Relaxed structures: F-43m AlP(100) on Pnma Na2S5(011)

8 cells of AlP(100) on 1 of Na2S5(011), with [011] along [100]; the film is strained by +0.2% and −2.0% in the plane and +0.9% along its normal. The learned potential PET-MAD placed the film on the substrate, for up to three pairs of terminations. DFT then relaxed up to 6 Å on each side of the interface, with the rest of the substrate held and the rest of the film rigid, and the same atoms of each slab alone.

The interface (56 Al, 32 Na, 56 P and 80 S atoms), relaxed in r2SCAN+rVV10:
224
Lattice="7.5733 0 0 0 15.488 0 0 0 53.76" pbc="T T F"
S 6.461 11.017 6.758
S 5.112 3.135 6.916
S 7.165 12.923 7.006
S 4.283 5.028 7.054
Na 7.294 7.17 7.593
S 4.23 1.876 8.277
S 7.281 9.832 8.277
S 6.076 13.819 8.484
S 5.203 5.985 8.653
S 1.566 6.329 9.398
Na 4.173 12.025 9.435
S 2.261 14.192 9.447
Na 7.101 4.087 9.617
Na 7.517 0.325 9.788
Na 3.392 4.192 9.931
Na 3.789 8.106 9.87
S 6.038 9.826 9.923
Na 0.378 12.16 9.898
S 5.28 2.033 10.055
S 2.232 10.205 10.895
S 1.503 2.403 10.979
S 0.343 6.545 11.059
S 3.449 14.324 11.102
S 0.32 3.408 12.337
S 4.847 5.177 12.276
S 3.454 11.145 12.272
S 6.503 12.934 12.281
Na 3.783 1.382 12.411
Na 7.56 9.172 12.374
S 4.098 7.104 12.528
S 7.259 14.853 12.521
S 1.098 5.319 12.553
S 2.7 13.05 12.581
S 6.034 0.353 13.847
S 4.098 3.968 13.78
S 5.326 8.097 13.847
S 7.262 11.713 13.78
S 2.247 0.712 14.748
S 1.539 8.456 14.748
Na 7.179 6.203 14.847
Na 4.182 13.947 14.847
Na 0 2.426 15.087
Na 3.787 10.17 15.087
Na 3.392 6.394 15.326
Na 0.395 14.138 15.326
S 5.326 4.141 15.426
S 6.034 11.885 15.426
S 1.539 4.5 16.326
S 2.247 12.245 16.326
S 3.475 0.885 16.394
S 0.311 8.629 16.394
S 0.311 5.508 17.639
S 4.867 7.31 17.623
S 3.475 13.252 17.639
S 6.493 15.054 17.623
Na 3.787 3.49 17.752
Na 0 11.234 17.752
S 7.262 1.472 17.866
S 1.08 7.414 17.882
S 4.098 9.216 17.866
S 2.707 15.158 17.882
S 4.098 6.095 19.111
S 7.262 13.839 19.111
S 6.034 2.48 19.178
S 5.326 10.224 19.178
S 2.247 2.839 20.079
S 1.539 10.583 20.079
Na 4.182 0.586 20.178
Na 7.179 8.33 20.178
Na 0 4.553 20.418
Na 3.787 12.297 20.418
Na 0.395 0.777 20.657
Na 3.392 8.521 20.657
S 5.326 6.268 20.757
S 6.034 14.012 20.757
S 3.475 3.012 21.725
S 1.539 6.627 21.657
S 0.311 10.756 21.725
S 2.247 14.371 21.657
S 6.484 1.712 22.833
S 4.8 9.546 22.761
S 0.316 7.606 23.004
S 3.502 15.378 22.957
Na 7.557 13.361 23.095
S 2.723 1.793 23.228
S 7.346 3.559 23.194
S 1.067 9.533 23.233
S 3.972 11.398 23.174
Na 3.818 5.477 23.274
S 4.128 8.241 24.216
S 7.212 0.409 24.273
S 5.189 12.376 24.534
S 6.207 4.454 24.684
Na 7.08 10.591 25.507
Na 3.588 14.396 25.64
Na 0.294 6.472 25.72
S 5.569 8.375 25.688
S 1.286 12.62 25.761
S 5.979 0.43 25.91
Na 4.12 2.457 25.866
Na 3.347 10.565 25.915
S 2.63 4.736 25.956
Na 0.312 2.643 26.117
S 1.981 0.685 26.871
S 4.278 5.298 27.141
S 2.136 8.252 27.062
S 0.114 13.278 27.324
S 0.159 8.864 27.75
Na 4.877 8.037 28.229
S 4.616 1.369 28.743
Al 2.421 0.764 28.947
S 1.19 12.566 29.069
Al 4.449 4.551 29.259
Al 1.643 8.228 29.283
S 1.995 4.33 29.438
Al 6.456 12.148 29.723
P 5.818 10.021 30.23
P 5.252 2.61 30.331
P 5.402 6.372 30.337
P 5.732 14.215 30.258
P 1.836 14.28 30.367
P 1.684 2.459 30.531
P 2.024 10.074 30.529
P 1.704 6.205 30.577
Al 3.87 13.892 31.648
Al 7.22 2.383 31.738
Al 7.21 6.188 31.797
Al 0.044 10.045 31.771
Al 3.967 10.112 31.756
Al 7.469 14.084 31.806
Al 3.709 6.323 31.9
Al 3.573 2.395 31.975
P 3.651 0.346 33.11
P 3.781 12.05 33.128
P 7.572 12.062 33.109
P 7.437 0.5 33.166
P 7.355 4.272 33.155
P 3.602 4.357 33.237
P 7.48 8.128 33.16
P 3.745 8.24 33.224
Al 1.866 12.046 34.531
Al 5.665 12.054 34.53
Al 1.781 0.43 34.559
Al 5.534 0.428 34.561
Al 1.695 4.306 34.581
Al 5.51 4.306 34.601
Al 1.808 8.18 34.556
Al 5.62 8.172 34.594
P 1.793 2.368 35.928
P 5.579 2.368 35.928
P 1.793 6.24 35.928
P 5.579 6.24 35.928
P 1.793 10.112 35.928
P 5.579 10.112 35.928
P 1.793 13.984 35.928
P 5.579 13.984 35.928
Al 3.686 2.369 37.323
Al 7.473 2.369 37.323
Al 3.686 6.241 37.323
Al 7.473 6.241 37.323
Al 3.686 10.113 37.323
Al 7.473 10.113 37.323
Al 3.686 13.985 37.323
Al 7.473 13.985 37.323
P 3.686 0.432 38.683
P 7.473 0.432 38.683
P 3.686 4.304 38.683
P 7.473 4.304 38.683
P 3.686 8.176 38.683
P 7.473 8.176 38.683
P 3.686 12.049 38.683
P 7.473 12.049 38.683
Al 1.793 0.433 40.078
Al 5.579 0.433 40.078
Al 1.793 4.305 40.078
Al 5.579 4.305 40.078
Al 1.793 8.177 40.078
Al 5.579 8.177 40.078
Al 1.793 12.049 40.078
Al 5.579 12.049 40.078
P 1.793 2.368 41.438
P 5.579 2.368 41.438
P 1.793 6.24 41.438
P 5.579 6.24 41.438
P 1.793 10.112 41.438
P 5.579 10.112 41.438
P 1.793 13.984 41.438
P 5.579 13.984 41.438
Al 3.685 2.373 42.842
Al 7.472 2.376 42.819
Al 3.685 6.248 42.819
Al 7.472 6.245 42.842
Al 3.685 10.117 42.842
Al 7.472 10.12 42.819
Al 3.685 13.992 42.819
Al 7.472 13.989 42.842
P 3.685 0.42 44.186
P 7.472 0.455 44.185
P 3.685 4.327 44.185
P 7.472 4.292 44.186
P 3.685 8.164 44.186
P 7.472 8.199 44.185
P 7.472 12.036 44.186
P 3.685 12.071 44.185
Al 1.792 0.441 45.604
Al 5.58 0.439 45.602
Al 1.793 4.311 45.602
Al 5.579 4.313 45.604
Al 1.792 8.185 45.604
Al 5.58 8.183 45.602
Al 1.793 12.055 45.602
Al 5.579 12.057 45.604
P 2.07 2.376 47.014
P 5.299 2.375 47.009
Al 7.472 2.371 47.047
P 1.513 6.247 47.009
Al 3.685 6.243 47.047
P 5.857 6.248 47.014
P 2.07 10.12 47.014
P 5.299 10.119 47.009
Al 7.472 10.115 47.047
P 1.513 13.991 47.009
Al 3.685 13.987 47.047
P 5.857 13.992 47.014

The strained slab of F-43m AlP(100) alone (56 Al and 56 P atoms), relaxed in r2SCAN+rVV10:
112
Lattice="7.5733 0 0 0 15.488 0 0 0 30.24" pbc="T T F"
Al 1.769 0.407 6.743
P 5.557 2.087 6.75
P 1.77 2.598 6.749
Al 5.557 4.279 6.744
P 1.771 5.96 6.749
P 5.557 6.47 6.749
Al 1.769 8.151 6.744
P 5.557 9.832 6.749
P 1.77 10.342 6.749
Al 5.555 12.023 6.745
P 1.771 13.704 6.75
P 5.557 14.214 6.749
Al 3.664 2.343 8.202
Al 7.45 2.343 8.202
Al 3.664 6.215 8.202
Al 7.45 6.215 8.202
Al 3.664 10.087 8.202
Al 7.45 10.088 8.202
Al 3.664 13.96 8.202
Al 7.45 13.959 8.202
P 3.653 0.407 9.588
P 7.462 0.407 9.588
P 3.675 4.279 9.588
P 7.44 4.279 9.588
P 3.653 8.152 9.588
P 7.462 8.151 9.588
P 3.675 12.023 9.588
P 7.44 12.023 9.588
Al 1.771 0.407 10.994
Al 5.557 0.407 10.979
Al 1.771 4.279 10.979
Al 5.557 4.279 10.994
Al 1.771 8.15 10.993
Al 5.557 8.151 10.979
Al 1.771 12.023 10.979
Al 5.557 12.023 10.994
P 1.77 2.342 12.348
P 5.556 2.342 12.348
P 1.77 6.214 12.348
P 5.556 6.214 12.348
P 1.77 10.086 12.348
P 5.556 10.086 12.348
P 1.77 13.959 12.348
P 5.556 13.959 12.348
Al 3.663 2.343 13.743
Al 7.45 2.343 13.743
Al 3.663 6.215 13.743
Al 7.45 6.215 13.743
Al 3.663 10.087 13.743
Al 7.45 10.087 13.743
Al 3.663 13.959 13.743
Al 7.45 13.959 13.743
P 3.663 0.406 15.103
P 7.45 0.406 15.103
P 3.663 4.278 15.103
P 7.45 4.278 15.103
P 3.663 8.15 15.103
P 7.45 8.15 15.103
P 3.663 12.022 15.103
P 7.45 12.022 15.103
Al 1.77 0.407 16.498
Al 5.556 0.407 16.498
Al 1.77 4.279 16.498
Al 5.556 4.279 16.498
Al 1.77 8.151 16.498
Al 5.556 8.151 16.498
Al 1.77 12.023 16.498
Al 5.556 12.023 16.498
P 1.77 2.342 17.858
P 5.556 2.342 17.858
P 1.77 6.214 17.858
P 5.556 6.214 17.858
P 1.77 10.086 17.858
P 5.556 10.086 17.858
P 1.77 13.959 17.858
P 5.556 13.959 17.858
Al 7.449 2.35 19.239
Al 3.662 6.222 19.239
Al 7.449 10.094 19.239
Al 3.662 13.966 19.239
Al 3.662 2.347 19.262
Al 7.449 6.219 19.262
Al 3.662 10.091 19.262
Al 7.449 13.963 19.262
P 3.662 0.394 20.606
P 7.449 0.429 20.605
P 3.662 4.301 20.605
P 7.449 4.266 20.606
P 3.662 8.138 20.606
P 7.449 8.173 20.605
P 3.662 12.045 20.605
P 7.449 12.01 20.606
Al 1.769 0.415 22.024
Al 5.557 0.413 22.022
Al 1.771 4.285 22.022
Al 5.556 4.287 22.024
Al 1.769 8.159 22.024
Al 5.557 8.157 22.022
Al 1.771 12.029 22.022
Al 5.556 12.031 22.024
P 2.048 2.35 23.434
P 5.276 2.349 23.429
P 1.49 6.221 23.429
P 5.834 6.222 23.434
P 2.048 10.094 23.434
P 5.276 10.093 23.429
P 1.49 13.965 23.429
P 5.834 13.966 23.434
Al 7.449 2.345 23.467
Al 3.662 6.217 23.467
Al 7.449 10.089 23.467
Al 3.662 13.961 23.467

The interface (56 Al, 32 Na, 56 P and 80 S atoms), relaxed in r2SCAN+rVV10:
224
Lattice="7.5733 0 0 0 15.488 0 0 0 56" pbc="T T F"
S 6.461 11.017 7.093
S 5.112 3.135 7.251
S 7.165 12.923 7.342
S 4.283 5.028 7.389
Na 7.294 7.17 7.928
S 4.23 1.876 8.613
S 7.281 9.832 8.612
S 6.076 13.819 8.819
S 5.203 5.985 8.989
S 1.566 6.329 9.733
Na 4.173 12.025 9.77
S 2.261 14.192 9.783
Na 7.101 4.087 9.952
Na 7.517 0.325 10.123
Na 3.789 8.106 10.206
Na 0.378 12.16 10.233
Na 3.392 4.192 10.266
S 6.038 9.826 10.259
S 5.28 2.033 10.39
S 2.232 10.205 11.23
S 1.503 2.403 11.314
S 0.343 6.545 11.395
S 3.449 14.324 11.438
S 4.847 5.177 12.611
S 3.454 11.145 12.607
S 6.503 12.934 12.616
Na 3.783 1.382 12.747
S 0.32 3.408 12.673
Na 7.56 9.172 12.709
S 1.098 5.319 12.888
S 4.098 7.104 12.864
S 2.7 13.05 12.916
S 7.259 14.853 12.857
S 4.098 3.968 14.116
S 7.262 11.713 14.116
S 6.034 0.353 14.183
S 5.326 8.097 14.183
S 2.247 0.712 15.083
S 1.539 8.456 15.083
Na 7.179 6.203 15.183
Na 4.182 13.947 15.183
Na 0 2.426 15.422
Na 3.787 10.17 15.422
Na 3.392 6.394 15.662
Na 0.395 14.138 15.662
S 5.326 4.141 15.761
S 6.034 11.885 15.761
S 3.475 0.885 16.729
S 1.539 4.5 16.662
S 0.311 8.629 16.729
S 2.247 12.245 16.662
S 0.311 5.508 17.974
S 4.867 7.31 17.958
S 3.475 13.252 17.974
S 6.493 15.054 17.958
Na 3.787 3.49 18.088
Na 0 11.234 18.088
S 7.262 1.472 18.201
S 1.08 7.414 18.218
S 4.098 9.216 18.201
S 2.707 15.158 18.218
S 4.098 6.095 19.446
S 7.262 13.839 19.446
S 6.034 2.48 19.514
S 5.326 10.224 19.514
S 2.247 2.839 20.414
S 1.539 10.583 20.414
Na 4.182 0.586 20.514
Na 7.179 8.33 20.514
Na 0 4.553 20.753
Na 3.787 12.297 20.753
Na 0.395 0.777 20.993
Na 3.392 8.521 20.993
S 5.326 6.268 21.092
S 6.034 14.012 21.092
S 1.539 6.627 21.993
S 2.247 14.371 21.993
S 3.475 3.012 22.06
S 0.311 10.756 22.06
S 6.578 1.672 23.229
S 4.796 9.425 23.245
Na 3.733 5.536 23.292
S 0.262 7.642 23.255
Na 7.572 13.437 23.389
S 3.445 15.362 23.384
S 2.717 1.794 23.582
S 7.117 3.615 23.562
S 1.052 9.547 23.558
S 4.106 11.314 23.73
S 7.463 0.48 24.7
S 4.078 8.111 24.663
S 5.75 4.515 24.821
S 5.528 12.213 24.93
Na 7.511 6.373 25.74
Na 7.377 10.507 26.048
S 6.072 0.445 26.224
S 5.404 8.167 26.26
S 1.881 4.358 26.49
Na 4.552 2.787 26.662
S 1.314 13.188 26.726
S 1.691 8.484 26.882
Na 3.779 10.372 26.854
Na 4.525 13.675 27.031
Na 0.884 1.742 27.096
Na 3.669 6.435 27.68
S 3.466 0.471 27.77
S 0.928 5.202 28.118
S 0.111 8.539 28.179
S 0.14 13.52 28.312
P 4.285 11.783 29.21
P 4.341 4.209 29.278
P 0.489 15.411 29.343
S 0.595 3.662 29.553
S 0.456 11.684 29.566
S 4.144 0.671 29.706
P 0.514 7.612 29.94
Al 2.559 11.717 30.694
Al 5.962 11.658 30.744
Al 6.142 15.452 30.746
Al 2.617 3.924 30.775
Al 6.05 3.952 30.756
Al 2.307 0.011 30.902
Al 5.75 7.731 30.908
Al 2.871 7.764 30.888
P 6.182 1.955 32.088
P 6.142 9.736 32.147
P 2.372 9.77 32.102
P 2.319 2.004 32.186
P 2.391 5.827 32.191
P 6.169 5.806 32.231
P 2.363 13.557 32.195
P 6.11 13.569 32.161
Al 4.268 1.954 33.519
Al 0.479 9.724 33.52
Al 0.445 2.002 33.582
Al 4.266 5.802 33.608
Al 0.5 5.877 33.583
Al 4.249 9.759 33.553
Al 0.443 13.592 33.555
Al 4.249 13.6 33.584
P 0.466 0.046 34.926
P 4.26 0.051 34.93
P 0.465 3.933 34.943
P 4.26 3.865 34.94
P 0.476 7.814 34.931
P 4.255 7.793 34.917
P 0.467 11.654 34.919
P 4.255 11.667 34.947
Al 2.363 0.044 36.327
Al 6.15 0.044 36.327
Al 2.363 3.916 36.327
Al 6.15 3.916 36.327
Al 2.363 7.788 36.327
Al 6.15 7.788 36.327
Al 2.363 11.66 36.327
Al 6.15 11.66 36.327
P 2.363 1.979 37.688
P 6.15 1.979 37.688
P 2.363 5.851 37.688
P 6.15 5.851 37.688
P 2.363 9.723 37.688
P 6.15 9.723 37.688
P 2.363 13.595 37.688
P 6.15 13.595 37.688
Al 0.47 1.98 39.083
Al 4.256 1.98 39.083
Al 0.47 5.852 39.083
Al 4.256 5.852 39.083
Al 0.47 9.724 39.083
Al 4.256 9.724 39.083
Al 0.47 13.596 39.083
Al 4.256 13.596 39.083
P 0.47 0.043 40.443
P 4.256 0.043 40.443
P 0.47 3.915 40.443
P 4.256 3.915 40.443
P 0.47 7.787 40.443
P 4.256 7.787 40.443
P 0.47 11.659 40.443
P 4.256 11.659 40.443
Al 2.363 0.044 41.838
Al 6.15 0.044 41.838
Al 2.363 3.916 41.838
Al 6.15 3.916 41.838
Al 2.363 7.788 41.838
Al 6.15 7.788 41.838
Al 2.363 11.66 41.838
Al 6.15 11.66 41.838
P 2.363 1.98 43.173
P 6.147 1.98 43.211
P 2.36 5.853 43.211
P 6.15 5.852 43.173
P 2.363 9.724 43.173
P 6.147 9.725 43.211
P 2.36 13.597 43.211
P 6.15 13.596 43.173
Al 0.501 1.985 44.576
Al 4.225 1.986 44.583
Al 0.438 5.858 44.583
Al 4.288 5.857 44.576
Al 0.501 9.729 44.576
Al 4.225 9.73 44.583
Al 0.438 13.602 44.583
Al 4.288 13.601 44.576
P 4.254 0.046 45.954
P 0.464 0.053 45.957
P 0.468 3.918 45.954
P 4.251 3.925 45.957
P 0.464 7.797 45.957
P 4.254 7.79 45.954
P 0.468 11.662 45.954
P 4.251 11.669 45.957
Al 6.145 0.551 47.259
Al 6.147 3.432 47.255
Al 2.358 4.423 47.259
Al 2.361 7.304 47.255
Al 6.145 8.295 47.259
Al 6.147 11.176 47.255
Al 2.358 12.167 47.259
Al 2.361 15.048 47.255
P 6.113 1.992 48.949
P 2.327 5.864 48.949
P 6.113 9.736 48.949
P 2.327 13.608 48.949

The strained slab of F-43m AlP(100) alone (56 Al and 56 P atoms), relaxed in r2SCAN+rVV10:
112
Lattice="7.5733 0 0 0 15.488 0 0 0 33.6" pbc="T T F"
P 0.467 0.044 6.912
P 4.253 3.916 6.909
P 0.466 7.786 6.909
P 4.253 11.658 6.912
Al 1.893 0.056 8.595
Al 6.613 0.056 8.595
Al 2.826 3.928 8.591
Al 5.68 3.928 8.591
Al 1.893 7.798 8.592
Al 6.613 7.798 8.592
Al 2.826 11.67 8.594
Al 5.68 11.67 8.594
P 2.358 1.994 9.881
P 6.148 1.993 9.88
P 2.361 5.863 9.88
P 6.145 5.863 9.88
P 2.359 9.733 9.881
P 6.147 9.733 9.881
P 2.361 13.607 9.881
P 6.145 13.607 9.881
Al 0.466 2.008 11.298
Al 4.253 1.972 11.295
Al 0.466 5.844 11.295
Al 4.253 5.879 11.297
Al 4.253 9.716 11.296
Al 0.466 9.752 11.297
Al 0.466 13.588 11.296
Al 4.253 13.624 11.298
P 0.466 0.053 12.649
P 4.253 3.925 12.649
P 0.466 7.797 12.649
P 4.253 11.669 12.649
P 4.253 0.055 12.664
P 0.466 3.927 12.664
P 4.253 7.798 12.664
P 0.466 11.67 12.664
Al 2.36 0.054 14.055
Al 6.146 0.054 14.055
Al 2.36 3.926 14.055
Al 6.146 3.926 14.055
Al 2.36 7.798 14.055
Al 6.146 7.798 14.055
Al 2.36 11.67 14.055
Al 6.146 11.67 14.055
P 2.36 1.989 15.415
P 6.146 1.989 15.415
P 2.36 5.861 15.415
P 6.146 5.861 15.415
P 2.36 9.733 15.415
P 6.146 9.733 15.415
P 2.36 13.605 15.415
P 6.146 13.605 15.415
Al 0.466 1.99 16.81
Al 4.253 1.99 16.81
Al 0.466 5.862 16.81
Al 4.253 5.862 16.81
Al 0.466 9.734 16.81
Al 4.253 9.734 16.81
Al 0.466 13.606 16.81
Al 4.253 13.606 16.81
P 0.466 0.053 18.17
P 4.253 0.053 18.17
P 0.466 3.925 18.17
P 4.253 3.925 18.17
P 0.466 7.797 18.17
P 4.253 7.797 18.17
P 0.466 11.669 18.17
P 4.253 11.669 18.17
Al 2.36 0.054 19.565
Al 6.146 0.054 19.565
Al 2.36 3.926 19.565
Al 6.146 3.926 19.565
Al 2.36 7.798 19.565
Al 6.146 7.798 19.565
Al 2.36 11.67 19.565
Al 6.146 11.67 19.565
P 2.359 1.99 20.9
P 6.144 1.99 20.938
P 2.357 5.862 20.938
P 6.146 5.862 20.9
P 2.359 9.734 20.9
P 6.144 9.734 20.938
P 2.357 13.606 20.938
P 6.146 13.606 20.9
Al 0.497 1.995 22.304
Al 4.221 1.996 22.311
Al 0.434 5.868 22.311
Al 4.284 5.867 22.304
Al 0.497 9.739 22.304
Al 4.221 9.74 22.311
Al 0.434 13.612 22.311
Al 4.284 13.611 22.304
P 0.461 0.063 23.685
P 4.251 0.056 23.681
P 0.464 3.928 23.681
P 4.247 3.935 23.685
P 0.461 7.807 23.685
P 4.251 7.8 23.681
P 0.464 11.672 23.681
P 4.247 11.679 23.685
Al 6.141 0.561 24.986
Al 6.144 3.442 24.982
Al 2.354 4.433 24.986
Al 2.357 7.314 24.982
Al 6.141 8.305 24.986
Al 6.144 11.186 24.982
Al 2.354 12.177 24.986
Al 2.357 15.058 24.982
P 6.11 2.002 26.677
P 2.323 5.874 26.677
P 6.11 9.746 26.677
P 2.323 13.618 26.677
